Relaxed structures: P42/mnm RuO2(110) on Pm-3m ScPt3(100)

4 cells of RuO2(110) on 5 of ScPt3(100), with [1-1-2] along [012]; the film is strained by +1.0% and −0.6% in the plane and −0.1% along its normal. The learned potential PET-MAD placed the film on the substrate, for up to three pairs of terminations. DFT then relaxed up to 6 Å on each side of the interface, with the rest of the substrate held and the rest of the film rigid, and the same atoms of each slab alone.

The interface (64 O, 45 Pt, 32 Ru and 15 Sc atoms), relaxed in r2SCAN+rVV10:
156
Lattice="3.9734 7.9469 0 -7.9469 3.9734 0 0 0 38.4" pbc="T T F"
Pt 0 1.985 7.623
Pt -5.961 3.972 7.623
Pt -1.988 3.972 7.623
Pt 1.986 3.972 7.623
Pt -3.973 5.959 7.623
Pt 0 5.959 7.623
Pt -1.988 7.945 7.623
Pt 1.986 7.945 7.623
Pt -3.973 9.932 7.623
Pt 0 9.932 7.623
Pt -1.987 1.986 9.539
Sc -7.945 3.973 9.477
Sc -3.971 3.973 9.477
Sc 0.002 3.973 9.477
Pt -5.96 5.96 9.539
Pt -1.987 5.96 9.539
Pt 1.986 5.96 9.539
Sc -3.971 7.947 9.477
Sc 0.002 7.947 9.477
Pt -1.987 9.933 9.539
Pt -3.974 1.986 11.502
Pt 0 1.986 11.502
Pt -5.961 3.972 11.502
Pt -1.987 3.973 11.502
Pt 1.986 3.972 11.502
Pt -3.974 5.959 11.502
Pt 0 5.959 11.502
Pt -1.987 7.946 11.502
Pt 1.986 7.946 11.502
Pt -3.974 9.933 11.502
Pt -1.992 1.988 13.461
Sc -3.972 3.955 13.477
Sc -0.001 3.991 13.477
Pt -5.96 5.959 13.452
Pt -1.981 5.957 13.461
Pt 2.005 5.959 13.485
Sc 0 7.946 13.507
Sc -3.979 7.968 13.486
Pt -2.005 9.934 13.485
Sc -3.968 11.898 13.487
Pt -0.016 1.989 15.344
Pt -3.956 5.957 15.344
Pt -5.947 3.925 15.44
Pt -1.986 3.973 15.441
Pt 1.974 4.022 15.439
Pt -1.974 7.92 15.418
Pt 1.974 7.973 15.419
Pt 0.022 5.953 15.5
Pt -3.973 9.934 15.541
Pt -0.022 9.94 15.499
Pt -5.959 5.962 17.103
Pt -1.782 2.001 17.355
Pt -2.188 5.946 17.354
Sc -0.001 7.947 17.546
Pt 2.375 6.374 17.556
Pt -2.371 9.526 17.553
Sc -3.885 3.668 17.81
Sc -0.085 4.276 17.809
Sc -7.587 4.21 17.926
Sc -4.327 7.714 17.923
O 1.618 3.562 18.768
O -5.585 4.392 18.769
O 0.57 6.423 18.832
O -0.564 9.479 18.83
O -3.158 3.63 19.831
O -0.81 4.323 19.83
O 0.163 1.298 19.904
Ru -1.495 2.419 19.873
Ru -2.473 5.534 19.871
O -4.13 6.655 19.903
O -1.813 7.391 20.084
O 1.819 8.51 20.086
Ru -5.957 5.963 20.173
Ru 3.395 7.332 20.158
Ru 0.003 7.951 20.247
Ru -3.39 8.569 20.156
Ru -4.978 3 20.254
Ru 1.01 4.954 20.253
O -5.139 9.493 20.337
O -2.801 10.381 20.336
O 1.465 3.428 21.368
O -5.431 4.527 21.369
O 0.466 6.442 21.401
O -0.459 9.46 21.402
O -1.487 2.501 21.966
O -2.479 5.454 21.966
O 3.511 7.511 22.105
O -3.503 8.391 22.105
Ru -1.982 3.978 23.204
Ru -0.994 1.026 23.253
O -3.807 3.374 23.278
Ru 1.493 3.476 23.301
Ru -5.458 4.48 23.302
O -0.158 4.581 23.278
O 2.148 5.354 23.291
O -7.109 5.585 23.294
O -4.802 6.343 23.295
Ru 0.499 6.459 23.312
Ru -2.97 6.929 23.252
O -1.15 7.564 23.288
O 1.159 8.338 23.288
Ru -0.491 9.444 23.312
Ru -3.969 9.938 23.294
O -2.14 10.548 23.29
O -1.486 2.487 24.503
O -2.479 5.468 24.503
O 3.481 7.454 24.503
O -3.472 8.448 24.503
O 1.492 3.481 25.21
O -5.462 4.474 25.21
O 0.499 6.461 25.21
O -0.495 9.441 25.21
O 0.154 1.379 26.438
Ru -4.965 2.983 26.421
O -3.132 3.596 26.434
O -0.839 4.359 26.438
Ru 0.995 4.97 26.421
Ru -5.958 5.963 26.421
O -4.125 6.576 26.434
O -1.833 7.339 26.438
Ru 0.002 7.95 26.421
O 1.835 8.562 26.434
O -5.119 9.556 26.434
O -2.826 10.319 26.438
Ru -1.49 2.487 26.45
Ru -2.483 5.467 26.45
Ru 3.477 7.454 26.45
Ru -3.476 8.447 26.45
O 1.494 3.481 27.625
O -5.459 4.474 27.625
O 0.501 6.461 27.625
O -0.492 9.441 27.625
O -1.491 2.485 28.386
O -2.485 5.465 28.386
O 3.476 7.452 28.386
O -3.478 8.445 28.386
Ru 1.487 3.476 29.496
Ru -5.466 4.469 29.496
Ru 0.494 6.456 29.496
Ru -0.5 9.436 29.496
O -3.841 3.356 29.641
O -0.137 4.591 29.63
O 2.119 5.343 29.641
O -7.09 5.585 29.63
O -4.834 6.336 29.641
O -1.13 7.571 29.63
O 1.126 8.323 29.641
O -2.124 10.551 29.63
Ru -0.997 0.996 29.668
Ru -1.99 3.976 29.668
Ru -2.983 6.956 29.668
Ru -3.977 9.936 29.668
O -1.488 2.488 30.753
O -2.481 5.468 30.753
O 3.479 7.455 30.753
O -3.475 8.448 30.753

The strained slab of P42/mnm RuO2(110) alone (64 O and 32 Ru atoms), relaxed in r2SCAN+rVV10:
96
Lattice="3.9734 7.9469 0 -7.9469 3.9734 0 0 0 25.6" pbc="T T F"
O 1.498 3.485 6.911
O -5.455 4.478 6.911
O 0.505 6.465 6.91
O -0.489 9.444 6.91
O 0.14 1.374 8.035
Ru -4.962 2.987 7.978
O -3.109 3.603 8.037
O -0.854 4.355 8.035
Ru 0.998 4.974 7.978
Ru -5.955 5.967 7.978
O -4.102 6.583 8.037
O -1.847 7.335 8.035
Ru 0.005 7.954 7.978
O 1.858 8.57 8.037
O -5.096 9.563 8.037
O -2.84 10.315 8.035
Ru -1.485 2.489 8.183
Ru -2.478 5.469 8.183
Ru 3.482 7.455 8.183
Ru -3.471 8.449 8.183
O 1.495 3.483 9.282
O -5.459 4.477 9.283
O 0.502 6.463 9.283
O -0.492 9.443 9.283
O -1.482 2.49 10.038
O -2.476 5.47 10.038
O 3.484 7.457 10.038
O -3.469 8.45 10.038
Ru -0.986 1 11.245
O -3.812 3.37 11.216
Ru 1.497 3.484 11.204
Ru -1.979 3.98 11.244
Ru -5.456 4.478 11.204
O -0.147 4.592 11.214
O 2.148 5.356 11.216
O -7.1 5.585 11.215
O -4.806 6.35 11.216
Ru 0.504 6.464 11.204
Ru -2.972 6.96 11.244
O -1.14 7.572 11.215
O 1.154 8.337 11.216
Ru -0.489 9.445 11.204
Ru -3.966 9.941 11.245
O -2.134 10.552 11.214
O -1.481 2.491 12.448
O -2.475 5.471 12.448
O 3.485 7.457 12.448
O -3.468 8.451 12.448
O 1.496 3.484 13.155
O -5.458 4.477 13.155
O 0.503 6.464 13.155
O -0.491 9.444 13.155
O 0.158 1.382 14.382
Ru -1.486 2.49 14.395
Ru -4.961 2.986 14.366
O -3.128 3.599 14.378
O -0.835 4.362 14.382
Ru 0.999 4.973 14.366
Ru -2.479 5.47 14.395
Ru -5.954 5.966 14.366
O -4.121 6.579 14.378
O -1.829 7.343 14.382
Ru 3.481 7.457 14.395
Ru 0.006 7.953 14.366
Ru -3.472 8.45 14.395
O 1.839 8.566 14.378
O -5.115 9.559 14.378
O -2.822 10.322 14.382
O 1.498 3.484 15.569
O -5.455 4.477 15.569
O 0.505 6.464 15.569
O -0.488 9.444 15.569
O -1.487 2.488 16.331
O -2.48 5.468 16.331
O 3.48 7.455 16.331
O -3.474 8.448 16.331
Ru 1.491 3.479 17.44
Ru -5.462 4.473 17.44
Ru 0.498 6.459 17.44
Ru -0.496 9.439 17.44
Ru -0.993 0.999 17.613
O -3.837 3.36 17.585
Ru -1.986 3.979 17.613
O -0.133 4.594 17.574
O 2.123 5.346 17.585
O -7.086 5.588 17.574
O -4.83 6.34 17.585
Ru -2.979 6.959 17.613
O -1.126 7.574 17.574
O 1.13 8.326 17.585
Ru -3.973 9.939 17.613
O -2.12 10.555 17.574
O -1.484 2.491 18.698
O -2.478 5.471 18.698
O 3.483 7.458 18.698
O -3.471 8.451 18.698

The interface (64 O, 45 Pt, 32 Ru and 15 Sc atoms), relaxed in r2SCAN+rVV10:
156
Lattice="3.9734 7.9469 0 -7.9469 3.9734 0 0 0 38.4" pbc="T T F"
Sc -7.946 3.972 7.518
Sc -3.973 3.972 7.518
Sc 0 3.972 7.518
Sc -3.973 7.946 7.518
Sc 0 7.946 7.518
Pt -1.989 1.986 7.594
Pt -5.963 5.959 7.594
Pt -1.989 5.959 7.594
Pt 1.984 5.959 7.594
Pt -1.989 9.933 7.594
Pt -3.973 1.986 9.539
Pt 0.001 1.986 9.539
Pt -5.961 3.974 9.539
Pt -1.987 3.974 9.539
Pt 1.986 3.974 9.539
Pt -3.973 5.96 9.539
Pt 0.001 5.96 9.539
Pt -1.987 7.948 9.539
Pt 1.986 7.948 9.539
Pt -3.973 9.933 9.539
Pt -1.987 1.988 11.536
Sc -3.975 3.972 11.534
Sc -0.002 3.972 11.534
Pt -5.96 5.961 11.536
Pt -1.987 5.961 11.536
Pt 1.987 5.961 11.536
Sc -3.975 7.946 11.534
Sc -0.002 7.946 11.534
Sc 3.971 7.946 11.534
Pt -1.987 9.935 11.536
Pt 0.002 1.988 13.507
Pt -5.955 3.979 13.507
Pt -1.991 3.963 13.508
Pt 1.989 3.984 13.509
Pt -3.976 5.96 13.503
Pt -0.003 5.958 13.506
Pt -1.995 7.941 13.506
Pt 1.986 7.947 13.515
Pt -3.966 9.947 13.507
Pt -0.009 9.921 13.508
Pt -2.001 1.976 15.468
Sc -4.002 3.93 15.5
Sc -7.897 3.978 15.525
Sc -0.001 3.973 15.517
Pt -2.001 5.91 15.462
Pt -5.952 6.008 15.469
Pt 2.001 5.973 15.467
Sc -0.052 7.939 15.521
Sc -3.948 7.988 15.5
Pt -1.99 9.932 15.491
Pt -3.958 5.96 17.292
Pt 1.981 7.947 17.283
Pt 1.95 3.94 17.413
Pt -1.944 4.005 17.424
Pt -0.005 1.97 17.462
Pt -4.151 2.076 17.491
Pt -6.044 4.009 17.487
Pt 0.003 5.969 17.455
Pt -1.902 7.905 17.489
Pt -3.802 9.841 17.498
O -2.981 2.959 19.032
O -5.01 8.972 19.031
O -4.019 5.963 19.224
O 1.956 7.952 19.225
O -0.687 2.103 20.197
O -5.335 3.86 20.192
Ru -0.035 3.978 20.246
Ru -6.978 4.976 20.176
O -1.677 5.084 20.22
O 0.621 5.851 20.186
O -6.339 6.85 20.221
Ru -1.035 6.954 20.175
O -2.679 8.066 20.199
O -0.375 8.822 20.219
Ru -2.02 9.937 20.17
O -3.663 11.056 20.22
Ru -2.519 1.496 20.327
Ru -3.512 4.466 20.324
Ru 2.456 6.46 20.326
Ru -4.502 7.464 20.325
O -3.01 2.988 21.513
O -4.009 5.963 21.524
O 1.952 7.95 21.536
O -5.003 8.943 21.514
O -6.99 4.971 22.134
O -1.024 6.959 22.134
O -2.021 9.938 22.119
O -0.035 3.978 22.15
O -1.367 1.877 23.408
Ru 0.464 2.483 23.369
Ru -3.015 2.984 23.424
Ru -6.491 3.481 23.358
O -4.663 4.088 23.399
O -2.361 4.858 23.404
Ru -0.533 5.472 23.369
Ru -4.008 5.964 23.424
O 1.299 6.078 23.407
O -5.654 7.071 23.403
O -3.352 7.84 23.401
Ru 1.952 7.951 23.427
Ru -1.524 8.447 23.358
Ru -5.001 8.944 23.424
O 0.302 9.059 23.404
O -4.345 10.816 23.406
O -0.034 3.977 24.618
O -6.988 4.971 24.618
O -1.028 6.957 24.618
O -2.021 9.938 24.618
O -3.017 2.984 25.325
O -4.011 5.964 25.325
O 1.95 7.951 25.325
O -5.004 8.944 25.325
Ru -2.52 1.493 26.537
O -0.687 2.106 26.549
Ru -3.514 4.473 26.537
O -1.681 5.086 26.549
Ru 2.446 6.46 26.537
Ru -4.507 7.453 26.537
O -2.674 8.066 26.549
O -3.667 11.046 26.549
O -5.348 3.862 26.553
Ru -0.038 3.977 26.565
Ru -6.992 4.97 26.565
O 0.612 5.849 26.553
O -6.342 6.843 26.553
Ru -1.032 6.957 26.565
O -0.381 8.829 26.553
Ru -2.025 9.937 26.565
O -3.015 2.984 27.74
O -4.008 5.964 27.74
O 1.952 7.951 27.74
O -5.001 8.944 27.74
O -0.04 3.975 28.502
O -6.993 4.968 28.502
O -1.033 6.955 28.502
O -2.027 9.935 28.502
Ru -3.022 2.979 29.611
Ru -4.015 5.959 29.611
Ru 1.945 7.946 29.611
Ru -5.009 8.939 29.611
O -4.646 4.094 29.745
O 1.314 6.081 29.745
O -5.639 7.074 29.745
O 0.321 9.061 29.745
O -1.396 1.866 29.756
Ru 0.455 2.486 29.783
Ru -6.499 3.479 29.783
O -2.39 4.846 29.756
Ru -0.539 5.466 29.783
O -3.383 7.826 29.756
Ru -1.532 8.446 29.783
O -4.376 10.806 29.756
O -0.037 3.978 30.868
O -6.99 4.971 30.868
O -1.03 6.958 30.868
O -2.024 9.938 30.868
